Relaxed structures: Fdd2 Ba3P4(110) on F-43m GaSb(100)

1 cell of Ba3P4(110) on 4 of GaSb(100), with [001] along [001]; the film is strained by +4.1% and −1.2% in the plane and −0.5% along its normal. The learned potential PET-MAD placed the film on the substrate, for up to three pairs of terminations. DFT then relaxed up to 6 Å on each side of the interface, with the rest of the substrate held and the rest of the film rigid, and the same atoms of each slab alone.

The interface (24 Ba, 32 Ga, 32 P and 32 Sb atoms), relaxed in r2SCAN+rVV10:
120
Lattice="4.3202 4.3202 0 -8.6404 8.6404 0 0 0 60.48" pbc="T T F"
Ga -4.312 4.32 7.186
Ga -8.632 8.64 7.186
Sb -1.821 4.32 7.301
Sb 1.836 4.323 7.306
Sb -6.141 8.64 7.301
Sb -2.484 8.643 7.306
Ga -2.161 2.16 8.911
Ga 2.159 2.159 8.908
Ga -6.481 6.48 8.911
Ga -2.162 6.48 8.908
Sb 0 2.151 10.483
Sb -4.32 6.472 10.483
Sb -0.001 6.491 10.482
Sb -4.321 10.811 10.482
Ga 0 0 12.001
Ga -4.32 4.32 12.001
Ga 0 4.32 12.001
Ga -4.32 8.64 12.001
Sb -2.16 4.32 13.529
Sb 2.16 4.32 13.529
Sb -6.48 8.64 13.529
Sb -2.16 8.64 13.529
Ga -2.16 2.16 15.056
Ga 2.16 2.16 15.056
Ga -6.48 6.48 15.056
Ga -2.16 6.48 15.056
Sb 0 2.16 16.584
Sb -4.32 6.48 16.584
Sb 0 6.48 16.584
Sb -4.32 10.8 16.584
Ga 0 0 18.111
Ga -4.32 4.32 18.111
Ga 0 4.32 18.111
Ga -4.32 8.64 18.111
Sb -2.16 4.32 19.638
Sb 2.16 4.32 19.638
Sb -6.48 8.64 19.638
Sb -2.16 8.64 19.638
Ga -2.16 2.16 21.166
Ga 2.16 2.16 21.166
Ga -6.48 6.48 21.166
Ga -2.16 6.48 21.166
Sb 0 2.16 22.693
Sb -4.32 6.48 22.693
Sb 0 6.48 22.693
Sb -4.32 10.8 22.693
Ga 0 0 24.221
Ga -4.32 4.32 24.221
Ga 0 4.32 24.221
Ga -4.32 8.64 24.221
Sb -2.168 8.569 25.705
Sb -6.478 8.716 25.739
Sb -2.138 4.235 25.759
Sb 2.137 4.311 25.78
Ga -6.378 6.471 27.087
Ga -2.192 6.399 27.249
Ga 2.07 2.197 27.392
Ga 2.189 6.424 27.389
Sb -4.21 11.229 28.579
Sb -4.363 6.271 28.788
Sb -0.042 6.681 28.779
Sb -0.076 1.985 29.244
Ga -4.066 8.782 29.324
Ga -0.402 4.493 30.17
Ba -5.886 11.146 31.438
P -3.437 8.441 31.468
Ba -0.32 8.404 31.64
P -1.517 5.141 32.287
P 0.653 4.919 32.59
P -2.873 10.115 32.801
Ba -1.141 2.254 33.483
Ba -4.909 7.781 33.893
P 1.556 3.758 34.358
P -6.92 10.168 34.4
P -1.866 9.184 34.58
Ba -0.822 6.092 35.392
Ba -4.094 11.487 35.467
P -3.014 8.381 36.316
P -2.32 3.377 36.628
Ba -4.695 5.671 37.289
Ba 0.737 2.376 37.4
P -1.593 4.595 38.337
P 3.702 3.856 38.363
P -7.037 7.88 38.395
Ba -4.291 9.509 39.248
Ba 1.144 6.227 39.251
P -5.928 6.797 40.13
P -0.592 3.603 40.184
P -1.327 8.891 40.153
Ba -2.795 5.926 41.115
Ba -8.152 9.121 41.232
P -1.787 2.867 41.892
P -5.358 10.736 42.348
Ba 0.907 4.389 43.01
Ba -2.301 9.735 43.12
P -1.434 6.598 44.116
P -3.656 6.894 44.083
P -4.631 11.953 44.057
Ba -3.009 3.906 44.969
Ba -6.214 9.265 44.972
P -0.045 3.289 45.874
P -0.326 5.515 45.851
P -3.63 10.961 45.905
Ba 2.807 4.644 46.835
Ba -2.55 7.839 46.953
P -4.825 10.225 47.613
P -4.076 5.133 48.069
Ba -6.435 7.392 48.746
Ba -1.055 4.171 48.814
P -3.323 6.368 49.761
P -0.157 1.036 49.89
P 1.907 5.554 49.949
Ba -5.919 11.164 50.446
Ba -0.636 8.066 50.773
P -2.244 5.435 51.599
P -7.76 8.632 51.69
P -3.081 10.732 51.651
Ba -4.544 7.579 52.544
Ba -1.31 2.488 52.552
P -3.413 4.737 53.297

The strained slab of Fdd2 Ba3P4(110) alone (24 Ba and 32 P atoms), relaxed in r2SCAN+rVV10:
56
Lattice="4.3202 4.3202 0 -8.6404 8.6404 0 0 0 35.84" pbc="T T F"
P -3.55 9.065 6.77
Ba -0.677 7.965 7.46
Ba -5.721 11.174 7.481
P 0.37 4.75 8.345
P -1.848 5.131 8.376
P -2.76 10.231 8.429
Ba -4.454 7.526 9.293
Ba -1.4 2.277 9.547
P 1.434 3.73 10.138
P -7.027 10.117 10.089
P -1.887 9.199 10.3
Ba -4.066 11.45 11.215
Ba -0.846 6.097 11.272
P -3.072 8.391 12.036
P -2.346 3.387 12.417
Ba -4.721 5.681 13.078
Ba 0.711 2.386 13.189
P -1.619 4.605 14.125
P 3.676 3.866 14.152
P -7.062 7.89 14.184
Ba 1.118 6.237 15.04
Ba -4.317 9.518 15.037
P -5.955 6.807 15.919
P -1.353 8.901 15.942
P -0.617 3.613 15.973
Ba -2.821 5.936 16.904
Ba 0.463 0.49 17.021
P -1.813 2.877 17.681
P -5.384 10.746 18.137
Ba 0.881 4.399 18.799
Ba -2.328 9.745 18.909
P -4.657 11.963 19.846
P -1.46 6.608 19.905
P -3.682 6.904 19.872
Ba -3.035 3.916 20.758
Ba -6.24 9.275 20.76
P -0.352 5.525 21.64
P -0.071 3.299 21.663
P -3.656 10.971 21.693
Ba 2.781 4.654 22.624
Ba -2.576 7.849 22.741
P -4.851 10.235 23.402
P -4.102 5.143 23.858
Ba -6.461 7.402 24.535
Ba -1.081 4.181 24.602
P -3.349 6.378 25.55
P -0.183 1.046 25.679
P 1.881 5.564 25.737
Ba -5.945 11.174 26.235
Ba -0.662 8.076 26.561
P -2.27 5.445 27.388
P -3.107 10.742 27.44
P -7.786 8.642 27.479
Ba -1.336 2.498 28.341
Ba -4.57 7.589 28.333
P -3.439 4.747 29.085

The interface (24 Ba, 32 Ga, 32 P and 32 Sb atoms), relaxed in r2SCAN+rVV10:
120
Lattice="4.3202 4.3202 0 -8.6404 8.6404 0 0 0 61.44" pbc="T T F"
Sb 2.071 4.321 6.831
Sb -2.249 8.641 6.831
Ga 2.164 2.728 8.816
Ga 2.168 5.904 8.819
Ga -2.156 7.048 8.816
Ga -2.153 10.225 8.819
Sb 0.003 2.159 10.24
Sb -4.317 6.479 10.24
Sb 0.004 6.491 10.236
Sb -4.316 10.811 10.236
Ga -4.298 4.324 11.791
Ga -0.023 4.326 11.78
Ga -8.618 8.645 11.791
Ga -4.343 8.646 11.78
Sb -2.16 4.32 13.32
Sb 2.16 4.32 13.32
Sb -6.48 8.64 13.32
Sb -2.16 8.64 13.32
Ga -2.16 2.16 14.848
Ga 2.16 2.16 14.848
Ga -6.48 6.48 14.848
Ga -2.16 6.48 14.848
Sb 0 2.16 16.375
Sb -4.32 6.48 16.375
Sb 0 6.48 16.375
Sb -4.32 10.8 16.375
Ga 0 0 17.902
Ga -4.32 4.32 17.902
Ga 0 4.32 17.902
Ga -4.32 8.64 17.902
Sb -2.16 4.32 19.43
Sb 2.16 4.32 19.43
Sb -6.48 8.64 19.43
Sb -2.16 8.64 19.43
Ga -2.16 2.16 20.957
Ga 2.16 2.16 20.957
Ga -6.48 6.48 20.957
Ga -2.16 6.48 20.957
Sb 0 2.16 22.485
Sb -4.32 6.48 22.485
Sb 0 6.48 22.485
Sb -4.32 10.8 22.485
Ga 0 0 24.012
Ga -4.32 4.32 24.012
Ga 0 4.32 24.012
Ga -4.32 8.64 24.012
Sb -2.16 4.32 25.54
Sb 2.16 4.32 25.54
Sb -6.48 8.64 25.54
Sb -2.16 8.64 25.54
Ga -2.22 6.446 27.032
Ga -6.366 6.524 26.996
Ga 2.156 6.453 27.128
Ga -6.463 10.806 27.132
Sb -4.139 10.81 28.513
Sb -4.316 6.478 28.636
Sb -0.116 6.453 28.613
Sb 0.015 2.042 28.758
Ga -1.026 4.237 29.754
Ga -3.469 8.665 29.983
Ga -0.703 8.622 30.09
Ga -8.004 8.479 30.275
Sb -5.578 9.237 31.635
Sb -2.781 4.076 31.654
P -5.23 11.854 31.954
Ba 0.619 5.175 32.801
Ba -2.224 10.374 32.964
P 3.797 4.091 33.988
P -1.523 7.373 34.083
P -3.715 7.707 34.06
Ba -6.54 10.19 34.803
Ba -3.193 4.766 35.046
P -0.195 4.013 35.72
P -3.721 11.77 35.71
P -0.395 6.257 35.773
Ba 2.646 5.411 36.718
Ba -2.693 8.639 36.867
P -4.926 10.981 37.402
P -4.206 5.925 37.955
Ba -6.581 8.218 38.616
Ba -1.149 4.924 38.727
P -0.282 1.788 39.722
P 1.816 6.403 39.69
P -3.479 7.143 39.663
Ba 2.463 3.416 40.575
Ba -0.742 8.775 40.578
P -2.477 6.151 41.511
P -7.814 9.345 41.458
P -3.213 11.439 41.48
Ba -4.681 8.474 42.442
Ba -1.397 3.028 42.559
P -3.673 5.415 43.219
P 1.397 4.643 43.675
Ba -0.979 6.936 44.337
Ba -4.187 12.282 44.447
P 2.124 5.861 45.384
P -3.32 9.146 45.443
P -5.542 9.442 45.41
Ba 0.54 3.173 46.298
Ba -4.895 6.454 46.296
P 3.125 4.869 47.232
P -1.931 5.837 47.201
P -2.212 8.063 47.178
Ba 0.921 7.192 48.162
Ba -4.435 10.387 48.28
P 1.93 4.133 48.94
P -5.962 7.681 49.396
Ba 0.32 1.3 50.073
Ba -2.941 6.719 50.141
P -5.209 8.916 51.088
P -2.043 3.584 51.217
P 0.021 8.102 51.276
Ba 0.836 5.071 51.773
Ba -2.522 10.614 52.099
P -4.13 7.983 52.926
P -1.006 2.539 53.017
P 3.674 4.639 52.978
Ba -3.196 5.036 53.879
Ba -6.43 10.127 53.871
P -5.298 7.285 54.624
